Relaxed structures: I4/mmm In(101) on Pmmn Cu3Al(100)

9 cells of In(101) on 4 of Cu3Al(100), with [1-1-1] along [010]; the film is strained by +4.6% and +2.2% in the plane and −5.7% along its normal. The learned potential PET-MAD placed the film on the substrate, for up to three pairs of terminations. DFT then relaxed up to 6 Å on each side of the interface, with the rest of the substrate held and the rest of the film rigid, and the same atoms of each slab alone.

The interface (Al24Cu72In45), relaxed in r2SCAN+rVV10:
141
Lattice="0 10.1922 0 -8.9964 -5.0961 0 0 0 36" pbc="T T F"
Al -5.239 -2.55 6.534
Al -5.239 2.546 6.534
Al -0.741 2.546 6.534
Al -0.741 7.642 6.534
Cu -7.488 -3.824 6.626
Cu -7.492 -1.276 6.627
Cu -2.994 -1.276 6.627
Cu -5.243 -0.002 6.626
Cu -0.745 -0.002 6.626
Cu -7.488 1.272 6.626
Cu -2.99 1.272 6.626
Cu -7.492 3.82 6.627
Cu -2.994 3.82 6.627
Cu -5.243 5.094 6.626
Cu -0.745 5.094 6.626
Cu -2.99 6.368 6.626
Cu -8.276 -2.55 8.704
Cu -6.02 -1.284 8.698
Al -8.262 0 8.69
Al -3.764 0 8.69
Cu -6.018 1.283 8.7
Cu -1.52 1.283 8.7
Cu -8.276 2.546 8.704
Cu -3.778 2.546 8.704
Cu -6.02 3.812 8.698
Cu -1.522 3.812 8.698
Al -8.262 5.096 8.69
Al -3.764 5.096 8.69
Cu -6.018 6.379 8.7
Cu -1.52 6.379 8.7
Cu -3.778 7.642 8.704
Cu -1.522 8.908 8.698
Cu -7.493 -3.826 10.77
Al -5.253 -2.547 10.772
Cu -7.493 -1.272 10.77
Cu -2.994 -1.272 10.77
Cu -5.249 -0.001 10.767
Cu -0.75 -0.001 10.767
Cu -7.493 1.27 10.77
Cu -2.995 1.27 10.77
Al -5.253 2.549 10.772
Al -0.755 2.549 10.772
Cu -7.493 3.824 10.77
Cu -2.994 3.824 10.77
Cu -5.249 5.095 10.767
Cu -0.75 5.095 10.767
Cu -2.995 6.366 10.77
Al -0.755 7.645 10.772
Cu -8.27 -2.547 12.847
Cu -6.031 1.264 12.847
Cu -8.27 2.535 12.838
Cu -3.749 2.544 12.847
Cu -6.029 3.808 12.829
Al -8.286 5.093 12.849
Cu -6.03 6.379 12.838
Cu -6.032 -1.278 12.853
Al -8.284 -0.009 12.867
Al -3.776 -0.004 12.873
Cu -1.534 1.277 12.866
Cu -1.523 3.815 12.865
Al -3.764 5.095 12.853
Cu -1.53 6.366 12.863
Cu -3.752 7.644 12.851
Cu -1.533 8.911 12.866
Cu -7.498 -3.826 14.892
Al -5.215 -2.541 14.915
Cu -7.47 -1.287 14.941
Cu -7.472 1.252 14.923
Al -5.224 2.523 14.89
Cu -7.497 3.801 14.874
Cu -2.969 3.807 14.943
Cu -5.249 5.09 14.854
Cu -2.974 -1.281 14.979
Cu -5.24 -0.013 14.952
Cu -0.773 -0.012 14.957
Cu -2.973 1.257 14.959
Al -0.741 2.54 14.969
Cu -0.758 5.087 14.974
Cu -2.973 6.37 14.953
Al -0.75 7.632 14.956
Cu -6.028 3.835 16.867
Al -8.22 5.086 16.928
Al -3.823 5.092 16.931
Cu -6.03 6.353 16.895
Cu -8.235 -2.561 17.016
Al -8.258 0.001 16.995
Al -3.767 0.013 17.038
Cu -6.013 1.302 17.041
Cu -8.228 2.543 16.964
Cu -3.792 2.565 17.015
Cu -6.019 -1.283 17.073
Cu -1.504 1.284 17.102
Cu -1.536 3.819 17.118
Cu -1.526 6.374 17.105
Cu -3.783 7.633 17.075
Cu -1.488 8.915 17.135
In -5.761 -3.123 19.311
In -5.812 3.394 19.322
In -8.94 -1.685 19.419
In -6.021 0.127 19.426
In -2.929 1.873 19.409
In -0.009 7.062 19.383
In -2.948 -1.59 19.453
In -0.257 0.163 19.481
In -2.654 5.229 19.473
In -7.888 3.58 21.824
In -4.88 5.225 21.77
In -7.832 -3.331 21.852
In -4.955 -1.546 21.918
In -7.982 0.168 21.867
In -4.939 1.849 21.888
In -2.023 0.154 21.965
In -1.903 3.483 21.956
In -1.94 6.971 21.959
In -6.909 -1.633 24.432
In -3.91 0.066 24.432
In -6.909 1.764 24.432
In -0.911 1.764 24.432
In -3.91 3.463 24.432
In -6.909 5.162 24.432
In -0.911 5.162 24.432
In -3.91 6.861 24.432
In -0.911 8.559 24.432
In -8.911 -5.025 26.93
In -5.912 -3.326 26.93
In -8.911 -1.627 26.93
In -2.913 -1.627 26.93
In -5.912 0.071 26.93
In -8.911 1.77 26.93
In -2.913 1.77 26.93
In -5.912 3.469 26.93
In -2.913 5.168 26.93
In -7.908 -3.311 29.549
In -4.909 -1.613 29.549
In -7.908 0.086 29.549
In -1.91 0.086 29.549
In -4.909 1.785 29.549
In -7.908 3.483 29.549
In -1.91 3.484 29.549
In -4.909 5.182 29.549
In -1.91 6.881 29.549

The strained slab of I4/mmm In(101) alone (In45), relaxed in r2SCAN+rVV10:
45
Lattice="0 10.1922 0 -8.9964 -5.0961 0 0 0 24" pbc="T T F"
In -8.89 -4.868 7.01
In -5.897 -3.169 7.01
In -8.896 -1.469 7.01
In -2.895 -1.469 7.011
In -5.894 0.227 7.01
In -8.896 1.924 7.01
In -2.894 1.927 7.01
In -5.894 3.622 7.011
In -2.902 5.325 7.011
In -7.886 -3.159 9.553
In -4.881 -1.465 9.553
In -7.878 0.237 9.552
In -1.883 0.237 9.553
In -4.879 1.934 9.553
In -7.882 3.632 9.552
In -1.886 3.638 9.552
In -4.888 5.333 9.553
In -1.883 7.031 9.553
In -6.858 -1.527 11.996
In -3.859 0.172 11.996
In -6.858 1.87 11.996
In -0.861 1.87 11.996
In -3.859 3.569 11.996
In -6.858 5.268 11.996
In -0.861 5.268 11.996
In -3.859 6.967 11.996
In -0.861 8.665 11.996
In -8.86 -4.919 14.495
In -5.862 -3.22 14.495
In -8.86 -1.521 14.495
In -2.863 -1.521 14.495
In -5.862 0.177 14.495
In -8.86 1.876 14.495
In -2.863 1.876 14.495
In -5.862 3.575 14.495
In -2.863 5.274 14.495
In -7.857 -3.205 17.114
In -4.858 -1.507 17.114
In -7.857 0.192 17.114
In -1.86 0.192 17.114
In -4.858 1.891 17.114
In -7.857 3.589 17.114
In -1.86 3.589 17.114
In -4.858 5.288 17.114
In -1.86 6.987 17.114
